Relaxed point defects in Cu2CdSiTe2Se2 (Fmm2)

Each is one defect in a periodic cell, named by the atoms that it adds and removes. Nearby atoms may have rearranged, and its site needn't be the most stable one. Unless it was free, the lattice is the bulk crystal's, which may come from another functional.

One Se vacancy (Cd6Cu12Se11Si6Te12, charge +2), relaxed in r2SCAN+rVV10:
47
Lattice="-4.1736 8.4191 5.6345 -4.1736 8.4191 -5.6345 -8.3473 -8.4191 0" pbc="T T T"
Cu -10.523 2.086 -5.594
Cu -6.285 6.27 -5.557
Se -10.227 -0.031 -4.472
Se -6.014 4.171 -4.466
Se -10.663 4.2 -4.447
Se -6.366 8.389 -4.433
Si -8.39 0.023 -3.072
Cd -8.336 4.225 -3.075
Cd -12.439 0.002 -3.003
Si -12.502 4.157 -3.031
Si -4.187 4.214 -3.03
Si -8.225 8.416 -3.045
Te -8.225 1.955 -1.453
Te -4.135 2.239 -1.463
Te -12.66 6.133 -1.479
Te -8.262 -1.869 -1.4
Te -12.527 2.243 -1.365
Te -4.205 6.15 -1.394
Te -8.382 6.486 -1.448
Te -8.342 10.353 -1.44
Cu -10.333 -2.704 -0.392
Cu -10.301 2.712 -0.397
Cu -10.542 6.376 -0.095
Cu -10.502 10.544 -0.074
Cu -6.173 -2.143 0.024
Cu -6.174 2.102 0.043
Cu -2.109 2.06 0.045
Cu -14.728 6.284 0.027
Cu -6.32 6.33 0.018
Cu -6.299 10.495 0.06
Se -5.851 -0.026 1.125
Se -6.528 4.203 1.145
Se -10.74 8.456 1.127
Se -10.268 4.356 1.236
Se -6.098 8.396 1.208
Se -6.515 12.62 1.202
Se -10.218 -4.333 1.257
Cd -8.496 8.416 2.532
Si -8.367 4.241 2.557
Cd -4.262 4.186 2.566
Cd -12.597 4.28 2.626
Si -4.346 8.422 2.666
Cd -7.75 0.014 2.883
Te -12.553 1.958 4.191
Te -8.467 2.31 4.172
Te -8.287 6.17 4.171
Te -4.234 6.462 4.179

One Se vacancy (Cd6Cu12Se11Si6Te12, charge -2), relaxed in r2SCAN+rVV10:
47
Lattice="-4.1736 8.4191 5.6345 -4.1736 8.4191 -5.6345 -8.3473 -8.4191 0" pbc="T T T"
Cu -6.242 6.309 -5.527
Se -6.031 4.142 -4.453
Se -10.167 -0.004 -4.436
Se -10.648 4.191 -4.402
Se -6.425 8.415 -4.349
Cd -8.341 4.249 -3.053
Cd -12.435 0 -2.992
Si -8.309 -0.016 -3.048
Si -4.168 4.178 -3.032
Si -8.328 8.414 -3.009
Si -12.489 4.302 -2.946
Te -12.497 6.407 -1.656
Te -8.111 -2.003 -1.508
Te -8.107 1.948 -1.469
Te -4.117 2.248 -1.384
Te -12.447 2.287 -1.362
Te -4.095 6.119 -1.38
Te -8.293 6.478 -1.378
Te -8.287 10.351 -1.378
Cu -10.205 -2.382 -0.232
Cu -10.214 2.368 -0.246
Cu -14.484 6.309 -0.06
Cu -10.506 6.321 -0.068
Cu -10.527 10.509 -0.108
Cu -6.207 6.354 0.083
Cu -6.203 10.496 0.093
Cu -6.141 -2.062 0.173
Cu -6.126 2.049 0.184
Cu -2.094 2.145 0.161
Cd -10.425 -0.049 0.878
Se -10.16 4.238 1.204
Se -6.459 4.218 1.241
Se -10.652 8.431 1.178
Se -6.46 12.652 1.199
Se -10.217 -4.18 1.337
Se -6.078 8.421 1.329
Se -6.046 -0.016 1.396
Cd -12.502 4.108 2.569
Cd -8.403 8.382 2.635
Si -12.437 0.08 2.659
Si -8.318 4.126 2.667
Cd -4.211 4.273 2.732
Te -8.364 2.007 3.945
Te -8.295 6.1 4.255
Te -4.177 6.537 4.322
Te -12.545 2 4.36
Cu -10.306 2.128 5.582

One Se vacancy (Cd6Cu12Se11Si6Te12, charge -1, atomic moments summing to 0.6 μB), loosely relaxed in r2SCAN+rVV10:
47
Lattice="-4.1736 8.4191 5.6345 -4.1736 8.4191 -5.6345 -8.3473 -8.4191 0" pbc="T T T"
Cu -6.226 6.311 -5.54
Se -10.172 -0.009 -4.426
Se -10.631 4.174 -4.405
Se -6.009 4.163 -4.435
Se -6.421 8.42 -4.367
Cd -12.448 0.017 -3.006
Si -8.323 0.003 -3.035
Cd -8.329 4.245 -3.032
Si -4.144 4.176 -3.026
Si -8.321 8.413 -3.011
Si -12.464 4.302 -2.949
Te -12.505 6.418 -1.677
Te -8.139 -1.939 -1.417
Te -8.122 1.945 -1.414
Te -4.113 2.243 -1.4
Te -12.462 2.289 -1.361
Te -4.13 6.131 -1.394
Te -8.306 6.479 -1.379
Te -8.286 10.348 -1.376
Cu -10.252 -2.431 -0.223
Cu -10.237 2.422 -0.232
Cu -14.478 6.318 -0.06
Cu -10.522 6.337 -0.073
Cu -10.52 10.525 -0.091
Cu -14.465 10.535 -0.049
Cu -2.059 2.117 0.09
Cu -6.226 6.34 0.077
Cu -6.21 10.507 0.091
Cu -6.122 -2.073 0.192
Cu -6.106 2.052 0.186
Cd -10.404 -0.02 0.928
Se -6.474 4.214 1.234
Se -10.195 4.271 1.235
Se -10.665 8.442 1.19
Se -6.454 12.663 1.202
Se -10.185 -4.237 1.311
Se -6.073 8.414 1.296
Se -6.036 -0.013 1.395
Si -12.489 0.024 2.629
Cd -12.52 4.174 2.622
Cd -8.411 8.368 2.632
Si -8.325 4.128 2.674
Cd -4.207 4.226 2.691
Te -8.349 2.007 3.95
Te -12.49 1.954 4.286
Te -8.291 6.102 4.261
Te -4.157 6.507 4.277

One Te vacancy (Cd6Cu12Se12Si6Te11, charge +2), relaxed in r2SCAN+rVV10:
47
Lattice="-4.1736 8.4191 5.6345 -4.1736 8.4191 -5.6345 -8.3473 -8.4191 0" pbc="T T T"
Cu -10.125 2.171 -5.181
Se -6.032 4.182 -4.477
Se -10.731 4.283 -4.471
Se -10.213 -0.036 -4.384
Se -6.488 8.399 -4.42
Cd -8.37 4.211 -3.112
Si -4.182 4.185 -3.067
Si -8.333 0.04 -2.999
Si -12.536 4.22 -3.013
Si -8.353 8.4 -3.02
Cd -4.197 8.41 -3.019
Te -4.007 2.212 -1.511
Te -4.185 6.108 -1.461
Te -8.318 -1.919 -1.409
Te -8.24 1.984 -1.425
Te -12.514 2.274 -1.443
Te -12.492 6.168 -1.434
Te -8.413 6.45 -1.436
Te -8.425 10.334 -1.411
Cu -10.44 -2.108 -0.068
Cu -10.383 2.104 -0.112
Cu -6.32 6.189 -0.065
Cu -6.29 10.467 -0.099
Cu -6.216 -2.058 -0.018
Cu -6.1 2.104 -0.047
Cu -14.545 6.295 0.025
Cu -10.581 10.508 -0.032
Cu -10.424 14.713 -0.001
Cu -10.469 6.272 0.089
Cu -2.435 2.189 0.44
Se -10.611 0.016 1.112
Se -6.049 8.344 1.061
Se -6.538 12.571 1.103
Se -10.233 -4.124 1.246
Se -5.994 0.009 1.166
Se -10.176 4.133 1.172
Se -6.466 4.166 1.214
Se -10.698 8.42 1.184
Cd -12.547 4.723 2.142
Si -4.164 8.08 2.258
Cd -8.383 8.358 2.528
Cd -8.27 -0.016 2.556
Si -8.338 4.192 2.607
Cd -4.203 4.224 2.665
Te -8.499 2.228 4.165
Te -8.314 6.14 4.186
Te -4.139 6.626 4.253

One Te vacancy (Cd6Cu12Se12Si6Te11, charge -2), relaxed in r2SCAN+rVV10:
47
Lattice="-4.1736 8.4191 5.6345 -4.1736 8.4191 -5.6345 -8.3473 -8.4191 0" pbc="T T T"
Cu -10.56 2.221 -5.45
Se -10.194 0.04 -4.475
Se -6.055 4.231 -4.491
Se -6.492 8.489 -4.504
Se -10.656 4.355 -4.384
Si -4.128 4.232 -3.157
Cd -12.519 0.073 -3.098
Si -8.377 8.479 -3.099
Si -8.329 -0.105 -3.044
Cd -8.326 4.211 -3.024
Si -12.531 4.291 -3.014
Te -8.32 -2.275 -1.794
Te -8.301 1.892 -1.466
Te -4.02 2.303 -1.476
Te -4.154 6.164 -1.513
Te -8.37 6.53 -1.463
Te -8.425 10.448 -1.502
Te -12.536 2.325 -1.441
Te -12.512 6.216 -1.405
Cu -10.282 -2.124 -0.21
Cu -6.38 -2.063 -0.166
Cu -6.168 2.105 -0.079
Cu -6.253 6.26 -0.072
Cu -10.574 10.536 -0.064
Cu -10.402 2.142 -0.022
Cu -14.651 6.29 0.018
Cu -6.34 10.568 -0.021
Cu -1.973 2.232 0.111
Cu -10.416 6.262 0.06
Se -10.613 -0.054 1
Se -6.056 8.382 1.047
Se -6.062 -0.006 1.121
Se -10.233 -4.098 1.242
Se -6.455 4.188 1.171
Se -10.645 8.44 1.166
Se -10.295 4.175 1.272
Se -6.402 12.636 1.252
Si -12.495 0.382 2.406
Cd -8.407 0.011 2.499
Si -8.394 4.211 2.494
Cd -8.298 8.439 2.513
Cd -4.204 4.463 2.67
Cd -12.471 2.492 4.065
Te -8.335 6.148 4.142
Te -8.531 2.282 4.159
Te -4.138 6.814 4.159
Cu -6.224 6.35 5.544

One Te vacancy (Cd6Cu12Se12Si6Te11, charge +1, atomic moments summing to 0.6 μB), loosely relaxed in r2SCAN+rVV10:
47
Lattice="-4.1736 8.4191 5.6345 -4.1736 8.4191 -5.6345 -8.3473 -8.4191 0" pbc="T T T"
Cu -10.115 2.157 -5.212
Se -6.034 4.173 -4.482
Se -10.725 4.265 -4.467
Se -10.211 -0.049 -4.394
Se -6.503 8.367 -4.428
Cd -8.36 4.217 -3.111
Si -4.183 4.175 -3.074
Si -8.324 0.024 -3.017
Si -12.535 4.203 -3.003
Si -8.373 8.412 -3.03
Cd -4.203 8.412 -3.019
Te -4.037 2.198 -1.519
Te -4.169 6.1 -1.464
Te -8.396 10.374 -1.459
Te -8.329 -1.944 -1.426
Te -8.255 1.974 -1.444
Te -12.51 2.264 -1.415
Te -12.503 6.169 -1.437
Te -8.393 6.462 -1.433
Cu -10.373 2.03 -0.058
Cu -6.122 2.095 -0.051
Cu -10.44 -2.141 -0.048
Cu -6.224 -2.065 -0.025
Cu -6.287 6.197 -0.049
Cu -14.601 6.287 -0.005
Cu -6.298 10.404 -0.049
Cu -10.527 10.492 -0.039
Cu -10.463 6.266 0.071
Cu -2.439 2.147 0.411
Se -10.664 -0.038 1.118
Se -6.005 8.317 1.097
Se -6.54 12.555 1.091
Se -10.217 -4.176 1.23
Se -6.033 0.002 1.176
Se -10.18 4.119 1.159
Se -6.483 4.157 1.209
Se -10.673 8.409 1.185
Cd -12.552 4.608 2.183
Cd -8.383 -0.021 2.501
Si -12.524 0.225 2.539
Cd -8.298 8.354 2.474
Si -8.347 4.189 2.607
Cd -4.205 4.322 2.656
Te -8.461 2.217 4.164
Te -8.315 6.141 4.183
Te -4.14 6.679 4.194
Cu -6.202 6.28 5.584

One Te vacancy (Cd6Cu12Se12Si6Te11, charge -1, atomic moments summing to 0.6 μB), relaxed in r2SCAN+rVV10:
47
Lattice="-4.1736 8.4191 5.6345 -4.1736 8.4191 -5.6345 -8.3473 -8.4191 0" pbc="T T T"
Cu -10.419 2.22 -5.463
Se -10.213 0.027 -4.47
Se -6.038 4.246 -4.502
Se -6.476 8.481 -4.501
Se -10.683 4.35 -4.45
Si -4.123 4.24 -3.155
Cd -12.524 0.05 -3.06
Cd -8.327 4.223 -3.069
Si -8.365 8.475 -3.092
Si -8.339 -0.064 -3.045
Si -12.527 4.269 -3.028
Te -8.342 -2.193 -1.739
Te -8.307 1.927 -1.469
Te -4.05 2.28 -1.521
Te -4.162 6.155 -1.498
Te -8.4 6.523 -1.47
Te -8.377 10.432 -1.485
Te -12.543 2.319 -1.441
Te -12.524 6.208 -1.434
Cu -10.317 -2.047 -0.174
Cu -6.356 -2.019 -0.176
Cu -6.17 2.122 -0.086
Cu -6.278 6.281 -0.089
Cu -10.524 10.549 -0.059
Cu -10.401 2.191 -0.024
Cu -14.632 6.269 0.044
Cu -6.316 10.594 0.03
Cu -2.103 2.244 0.122
Cu -10.452 6.259 0.065
Se -10.652 0.019 1.047
Se -6.041 0.017 1.114
Se -6.027 8.396 1.078
Se -10.204 -4.087 1.184
Se -6.473 4.209 1.15
Se -10.672 8.449 1.151
Se -10.321 4.197 1.303
Se -6.371 12.643 1.301
Cd -8.385 -0.008 2.479
Si -12.511 0.256 2.484
Si -8.399 4.217 2.491
Cd -8.321 8.405 2.486
Cd -4.205 4.377 2.606
Te -8.468 2.265 4.132
Cd -12.487 2.417 4.073
Te -8.332 6.148 4.137
Te -4.121 6.702 4.156
Cu -6.224 6.355 5.538

One Cd vacancy (Cd5Cu12Se12Si6Te12, charge -2), relaxed in r2SCAN+rVV10:
47
Lattice="-4.1736 8.4191 5.6345 -4.1736 8.4191 -5.6345 -8.3473 -8.4191 0" pbc="T T T"
Cu -10.436 2.063 -5.558
Cu -6.245 6.381 -5.552
Se -10.674 4.218 -4.433
Se -6.015 4.205 -4.43
Se -10.245 -0.002 -4.331
Se -6.429 8.434 -4.311
Si -8.35 -0.006 -3.116
Cd -8.347 4.211 -3.055
Si -8.338 8.427 -3.108
Si -12.533 4.129 -3
Si -4.157 4.288 -2.997
Te -12.545 2.019 -1.708
Te -4.162 6.392 -1.698
Te -8.357 -1.936 -1.465
Te -8.339 1.917 -1.456
Te -8.351 6.502 -1.451
Te -8.338 10.363 -1.463
Te -4.157 2.307 -1.42
Te -12.523 6.113 -1.424
Cu -10.552 -2.125 -0.094
Cu -10.561 2.087 -0.128
Cu -6.156 6.328 -0.114
Cu -6.161 10.534 -0.096
Cu -6.277 -2.112 -0.016
Cu -6.266 2.11 -0.001
Cu -10.427 6.296 0.002
Cu -10.425 10.538 -0.009
Cu -2.106 2.062 0.074
Cu -14.587 6.362 0.068
Se -10.195 -4.192 1.169
Se -10.682 -0.004 1.161
Se -6.084 -0.012 1.193
Se -10.209 4.152 1.151
Se -6.484 4.251 1.154
Se -10.601 8.423 1.187
Se -6.016 8.413 1.169
Se -6.495 12.606 1.167
Si -12.519 0.003 2.59
Cd -8.393 -0.027 2.591
Cd -12.538 4.193 2.561
Si -8.346 4.21 2.569
Cd -4.159 4.235 2.561
Cd -8.307 8.447 2.599
Te -12.519 1.933 4.22
Te -8.364 2.27 4.199
Te -8.311 6.147 4.208
Te -4.159 6.493 4.218

One Si vacancy (Cd6Cu12Se12Si5Te12, charge -4), loosely relaxed in r2SCAN+rVV10:
47
Lattice="-4.1736 8.4191 5.6345 -4.1736 8.4191 -5.6345 -8.3473 -8.4191 0" pbc="T T T"
Se -10.188 -0.016 -4.493
Se -6.517 8.417 -4.487
Se -10.679 4.243 -4.444
Se -6.027 4.16 -4.432
Si -8.344 0.01 -3.083
Cd -8.363 4.228 -3.101
Si -8.355 8.42 -3.08
Cd -4.179 8.416 -3.105
Si -12.542 4.219 -3.033
Si -4.16 4.203 -3.026
Te -8.323 -1.963 -1.541
Te -8.328 1.961 -1.482
Te -8.323 6.482 -1.476
Te -8.344 10.382 -1.52
Te -12.542 2.261 -1.429
Te -4.151 2.263 -1.41
Te -12.518 6.155 -1.41
Te -4.136 6.161 -1.415
Cu -6.357 -6.281 -0.039
Cu -6.27 -2.088 -0.036
Cu -10.345 -1.992 0.024
Cu -10.421 2.001 0.008
Cu -6.257 2.131 0.003
Cu -1.977 2.179 -0.009
Cu -14.723 6.244 -0.034
Cu -10.404 6.291 -0.005
Cu -6.334 10.402 0.046
Cu -10.424 10.503 -0.041
Cu -10.354 14.681 -0.044
Cu -6.267 6.421 0.051
Se -10.221 -4.152 1.22
Se -10.688 0.007 1.216
Se -6.059 -0.005 1.187
Se -10.194 4.17 1.177
Se -6.488 4.237 1.193
Se -10.636 8.417 1.185
Se -6.486 12.577 1.212
Se -5.971 8.417 1.263
Cd -8.213 8.443 2.448
Cd -8.488 -0.023 2.463
Si -8.35 4.205 2.581
Cd -12.519 4.018 2.719
Cd -4.179 4.41 2.753
Te -12.519 1.76 4.142
Te -4.186 6.685 4.149
Te -8.364 2.253 4.19
Te -8.332 6.162 4.18

One Si vacancy (Cd6Cu12Se12Si5Te12, charge -3, atomic moments summing to 0.7 μB), relaxed in r2SCAN+rVV10:
47
Lattice="-4.1736 8.4191 5.6345 -4.1736 8.4191 -5.6345 -8.3473 -8.4191 0" pbc="T T T"
Se -10.177 -0.017 -4.461
Se -6.53 8.426 -4.458
Se -10.686 4.217 -4.447
Se -6.025 4.194 -4.447
Si -8.323 -0.02 -3.073
Cd -8.363 4.234 -3.099
Cd -4.182 8.428 -3.085
Si -8.373 8.45 -3.062
Si -12.541 4.207 -3.025
Si -4.163 4.227 -3.026
Te -8.313 -2.022 -1.546
Te -8.318 1.944 -1.492
Te -8.339 6.495 -1.471
Te -8.344 10.448 -1.526
Te -12.54 2.262 -1.412
Te -4.159 2.272 -1.439
Te -12.516 6.155 -1.423
Te -4.136 6.171 -1.413
Cu -6.358 -6.302 -0.036
Cu -6.273 -2.098 -0.015
Cu -10.337 -1.994 0.012
Cu -10.404 1.98 0.001
Cu -6.253 2.135 -0.004
Cu -2.011 2.165 -0.001
Cu -14.693 6.247 0
Cu -10.415 6.277 0.008
Cu -6.269 6.432 0.037
Cu -10.42 10.521 -0.034
Cu -10.367 14.703 -0.041
Cu -6.341 10.397 0.05
Se -10.216 -4.161 1.2
Se -10.69 -0.012 1.225
Se -6.054 0.003 1.176
Se -10.189 4.145 1.172
Se -6.493 4.25 1.178
Se -10.639 8.418 1.17
Se -6.483 12.575 1.197
Se -5.972 8.411 1.275
Cd -8.471 -0.013 2.447
Cd -8.23 8.437 2.435
Si -8.345 4.205 2.588
Cd -12.503 3.952 2.662
Cd -4.187 4.477 2.668
Te -12.542 1.682 4.189
Te -8.361 2.256 4.192
Te -8.34 6.165 4.182
Te -4.166 6.749 4.207

One interstitial Se atom (Cd6Cu12Se13Si6Te12, charge -2), loosely relaxed in r2SCAN+rVV10:
49
Lattice="-4.1736 8.4191 5.6345 -4.1736 8.4191 -5.6345 -8.3473 -8.4191 0" pbc="T T T"
Se -10.617 3.621 -4.574
Se -6.28 8.485 -4.461
Se -10.164 0.02 -4.368
Se -6.219 4.228 -4.404
Si -8.241 8.577 -3.189
Si -4.329 4.223 -3.07
Si -12.346 4.447 -3.057
Cd -12.447 0.007 -2.966
Si -8.279 -0.013 -2.993
Cd -8.542 4.109 -3.038
Te -8.433 -2.112 -1.635
Te -8.403 6.54 -1.628
Te -12.456 2.283 -1.474
Te -4.119 2.353 -1.434
Te -4.216 6.145 -1.433
Te -8.241 10.384 -1.426
Te -8.255 1.887 -1.316
Te -12.47 5.675 -0.598
Cu -6.497 -2.72 -0.112
Cu -1.939 2.148 -0.067
Cu -14.755 6.541 -0.137
Cu -6.379 6.491 -0.14
Cu -10.456 -2.178 0.003
Cu -2.157 -2.07 0.046
Cu -10.422 2.094 0.032
Cu -10.357 10.598 0.005
Cu -6.155 10.654 0.003
Cu -6.158 2.471 0.074
Cu -10.199 6.484 0.138
Se -5.672 0.326 0.956
Se -6.812 12.752 1.076
Se -10.133 -4.239 1.228
Se -10.819 -0.036 1.16
Se -9.932 4.216 1.188
Se -6.224 8.518 1.159
Se -6.363 4.488 1.254
Se -10.589 8.543 1.265
Se -7.483 -1.865 1.93
Cd -12.578 4.274 2.036
Si -4.35 8.479 2.474
Si -8.2 4.185 2.639
Cd -4.049 4.209 2.578
Cd -8.388 8.387 2.778
Cd -9.27 -0.501 3.345
Te -12.474 2.076 3.95
Te -8.069 2.055 3.953
Te -4.314 6.557 4.128
Te -8.447 6.074 4.326
Cu -10.254 1.717 5.195

One interstitial Se atom (Cd6Cu12Se13Si6Te12, charge -1, atomic moments summing to 0.7 μB), loosely relaxed in r2SCAN+rVV10:
49
Lattice="-4.1736 8.4191 5.6345 -4.1736 8.4191 -5.6345 -8.3473 -8.4191 0" pbc="T T T"
Se -10.588 3.846 -4.649
Se -6.271 8.435 -4.466
Se -10.186 0.077 -4.379
Se -6.135 4.21 -4.427
Si -8.222 8.471 -3.199
Cd -8.475 4.14 -3.092
Si -12.366 4.444 -3.085
Si -8.301 0.023 -3.01
Si -4.273 4.191 -3.048
Cd -12.449 -0.013 -2.947
Te -8.41 6.503 -1.581
Te -8.358 -2 -1.536
Te -12.461 2.302 -1.517
Te -8.27 10.36 -1.508
Te -8.325 1.933 -1.366
Te -4.117 2.303 -1.423
Te -4.189 6.116 -1.425
Te -12.505 5.707 -0.639
Cu -6.355 6.413 -0.12
Cu -14.788 6.521 -0.062
Cu -6.187 10.642 -0.066
Cu -10.436 -2.149 -0.004
Cu -2.119 -2.103 0.014
Cu -10.468 2.103 0.03
Cu -1.955 2.117 -0.042
Cu -6.226 2.319 -0.003
Cu -10.347 10.577 -0.007
Cu -6.324 -2.247 0.095
Cu -10.241 6.455 0.179
Se -5.628 0.144 0.833
Se -6.218 8.497 1.107
Se -6.702 12.718 1.121
Se -10.12 -4.23 1.189
Se -10.828 -0.019 1.155
Se -10.015 4.194 1.204
Se -6.4 4.362 1.19
Se -10.601 8.541 1.262
Se -7.557 -1.792 2.103
Cd -12.56 4.312 2.239
Cd -4.064 4.199 2.512
Si -4.367 8.475 2.456
Si -8.224 4.113 2.601
Cd -8.368 8.369 2.722
Cd -9.474 -0.449 3.453
Te -12.488 2.038 3.995
Te -8.073 2.019 3.951
Te -4.29 6.521 4.089
Te -8.372 6.029 4.243
Cu -10.254 1.852 5.257

One interstitial Se atom (Cd6Cu12Se13Si6Te12, charge -3, atomic moments summing to 0.6 μB), loosely relaxed in r2SCAN+rVV10:
49
Lattice="-4.1736 8.4191 5.6345 -4.1736 8.4191 -5.6345 -8.3473 -8.4191 0" pbc="T T T"
Cu -6.33 6.367 -5.577
Se -10.62 3.606 -4.625
Se -10.136 0.064 -4.375
Se -6.264 4.229 -4.402
Se -6.226 8.489 -4.428
Si -8.204 8.576 -3.184
Si -4.361 4.22 -3.081
Si -12.326 4.487 -3.062
Si -8.283 -0.026 -2.972
Cd -8.589 4.086 -3.044
Cd -12.381 0.035 -2.925
Te -8.446 -2.164 -1.673
Te -8.429 6.529 -1.631
Te -4.23 6.14 -1.452
Te -12.454 2.266 -1.404
Te -4.117 2.363 -1.43
Te -8.242 10.378 -1.412
Te -8.26 1.881 -1.284
Te -12.463 5.636 -0.559
Cu -6.391 6.48 -0.162
Cu -6.531 -2.705 -0.106
Cu -1.931 2.135 -0.075
Cu -14.745 6.562 -0.115
Cu -10.461 -2.184 -0.018
Cu -10.412 10.607 -0.011
Cu -10.408 2.158 0.097
Cu -6.162 2.465 0.079
Cu -10.224 6.53 0.143
Cu -6.165 10.632 0.056
Se -5.593 0.318 0.919
Se -10.842 -0.038 1.12
Se -6.861 12.76 1.06
Se -10.135 -4.24 1.204
Se -9.885 4.278 1.231
Se -6.314 4.502 1.238
Se -6.253 8.483 1.177
Se -10.588 8.574 1.296
Se -7.537 -1.796 1.928
Cd -12.592 4.188 1.982
Si -4.351 8.451 2.457
Cd -4.019 4.197 2.573
Si -8.135 4.22 2.663
Cd -8.391 8.385 2.807
Cd -9.404 -0.527 3.41
Te -8.011 2.013 3.826
Te -12.464 2.059 3.937
Te -4.317 6.535 4.129
Te -8.454 6.092 4.359
Cu -10.185 1.707 5.076

One interstitial Te atom (Cd6Cu12Se12Si6Te13, charge -2), loosely relaxed in r2SCAN+rVV10:
49
Lattice="-4.1736 8.4191 5.6345 -4.1736 8.4191 -5.6345 -8.3473 -8.4191 0" pbc="T T T"
Cu -10.416 2.24 -5.527
Cu -5.878 6.63 -5.278
Se -10.419 0.068 -4.372
Se -10.925 4.293 -4.305
Se -5.813 4.44 -4.178
Se -6.39 8.717 -4.207
Si -8.326 7.487 -3.743
Cd -8.416 4.265 -3.156
Si -8.484 0.03 -3.105
Si -12.672 4.126 -2.863
Si -3.985 4.205 -2.844
Cd -4.2 8.301 -2.801
Te -8.332 -1.957 -1.512
Te -8.338 1.942 -1.533
Te -4.09 2.075 -1.508
Te -8.399 6.429 -1.367
Te -12.592 2.204 -1.255
Te -8.34 10.135 -1.318
Te -12.479 6.094 -1.247
Te -4.063 6.067 -1.196
Te -4.174 -2.321 -0.178
Cu -10.38 1.673 -0.075
Cu -6.221 1.999 -0.143
Cu -2.028 2.191 -0.048
Cu -6.293 6.191 0.037
Cu -10.31 10.974 0.039
Cu -10.271 -2.238 0.142
Cu -14.623 6.366 0.078
Cu -10.381 6.414 0.234
Cu -6.357 10.572 0.19
Cu -6.669 -1.854 0.373
Se -11.125 8.733 0.89
Se -10.184 3.762 0.973
Se -6.376 4.048 1.148
Se -5.712 8.345 1.128
Se -6.362 12.701 1.343
Se -10.363 -4.29 1.386
Se -10.393 -0.175 1.385
Se -6.162 0.214 1.478
Cd -8.384 9.374 1.542
Si -8.368 4.237 2.298
Te -8.952 6.652 2.392
Cd -12.287 4.18 2.523
Si -12.358 -0.036 2.61
Cd -4.302 4.031 2.89
Cd -8.321 0.14 3.07
Te -12.422 1.943 4.198
Te -4.152 6.455 4.222
Te -8.329 2.643 4.295

One interstitial Te atom (Cd6Cu12Se12Si6Te13, charge -1, atomic moments summing to 0.7 μB), loosely relaxed in r2SCAN+rVV10:
49
Lattice="-4.1736 8.4191 5.6345 -4.1736 8.4191 -5.6345 -8.3473 -8.4191 0" pbc="T T T"
Cu -10.415 2.218 -5.542
Cu -5.85 6.632 -5.276
Se -10.402 0.058 -4.381
Se -10.898 4.269 -4.297
Se -5.824 4.418 -4.183
Se -6.379 8.727 -4.228
Si -8.333 7.574 -3.712
Si -8.478 -0.012 -3.103
Cd -8.401 4.184 -3.114
Si -12.668 4.141 -2.88
Si -3.989 4.21 -2.847
Cd -4.185 8.32 -2.808
Te -8.348 -1.985 -1.502
Te -8.324 1.895 -1.509
Te -4.074 2.085 -1.514
Te -8.366 6.396 -1.408
Te -8.357 10.102 -1.353
Te -12.617 2.227 -1.269
Te -12.474 6.111 -1.275
Te -4.057 6.082 -1.214
Te -4.15 -2.35 -0.088
Cu -10.416 1.765 -0.099
Cu -6.194 2.042 -0.142
Cu -2.02 2.229 -0.046
Cu -6.268 6.208 0.022
Cu -10.294 10.929 0.046
Cu -14.609 6.36 0.069
Cu -10.286 -2.171 0.155
Cu -6.378 10.555 0.153
Cu -10.363 6.289 0.268
Cu -6.674 -1.885 0.372
Se -11.089 8.644 0.886
Se -10.203 3.874 0.97
Se -6.386 4.087 1.148
Se -5.735 8.345 1.125
Se -6.392 12.686 1.305
Se -10.355 -4.246 1.374
Se -10.42 -0.096 1.372
Se -6.186 0.214 1.424
Cd -8.37 9.358 1.544
Si -8.358 4.245 2.322
Cd -12.36 4.157 2.529
Si -12.381 -0.032 2.613
Te -8.988 6.649 2.555
Cd -4.284 4.02 2.882
Cd -8.331 0.156 3.036
Te -12.429 1.938 4.202
Te -4.14 6.445 4.209
Te -8.32 2.649 4.31

One interstitial Cd atom (Cd7Cu12Se12Si6Te12, charge +2), relaxed in r2SCAN+rVV10:
49
Lattice="-4.1736 8.4191 5.6345 -4.1736 8.4191 -5.6345 -8.3473 -8.4191 0" pbc="T T T"
Se -10.708 4.145 -4.474
Se -6.033 4.134 -4.462
Se -6.333 8.395 -4.541
Se -10.241 -0.01 -4.352
Si -8.16 8.395 -3.173
Cd -8.376 4.098 -3.11
Si -12.556 4.15 -3.093
Si -8.366 -0.004 -2.967
Si -4.198 4.203 -3.035
Cd -4.203 8.405 -2.948
Cd -10.97 8.446 -1.951
Te -8.289 6.437 -1.562
Te -8.266 10.343 -1.527
Te -8.369 -1.947 -1.394
Te -8.363 1.925 -1.376
Te -12.536 2.282 -1.407
Te -4.19 2.283 -1.407
Te -12.533 6.054 -1.379
Te -4.179 6.118 -1.403
Cu -10.353 6.416 -0.062
Cu -6.28 -2.152 0.024
Cu -10.456 -2.077 0.045
Cu -6.268 2.047 0.042
Cu -2.089 2.115 -0.008
Cu -6.293 6.276 -0.018
Cu -14.718 6.404 -0.028
Cu -10.351 10.448 -0.047
Cu -6.273 10.588 0.03
Cu -10.451 14.652 0.021
Cu -10.463 2.119 0.052
Se -10.213 4.263 1.142
Se -6.232 8.411 1.094
Se -10.225 -4.217 1.166
Se -5.923 -0.055 1.184
Se -10.82 0.016 1.195
Se -6.527 4.187 1.156
Se -6.544 12.69 1.163
Se -10.679 8.426 1.252
Cd -4.207 4.207 2.499
Cd -12.552 4.306 2.501
Si -8.37 4.27 2.532
Si -4.413 8.426 2.468
Cd -8.393 8.429 2.657
Cd -9.95 0.01 3.704
Te -12.602 1.975 4.078
Te -4.272 6.482 4.113
Te -8.357 6.142 4.217
Te -8.369 2.39 4.265
Cu -10.548 2.005 5.61
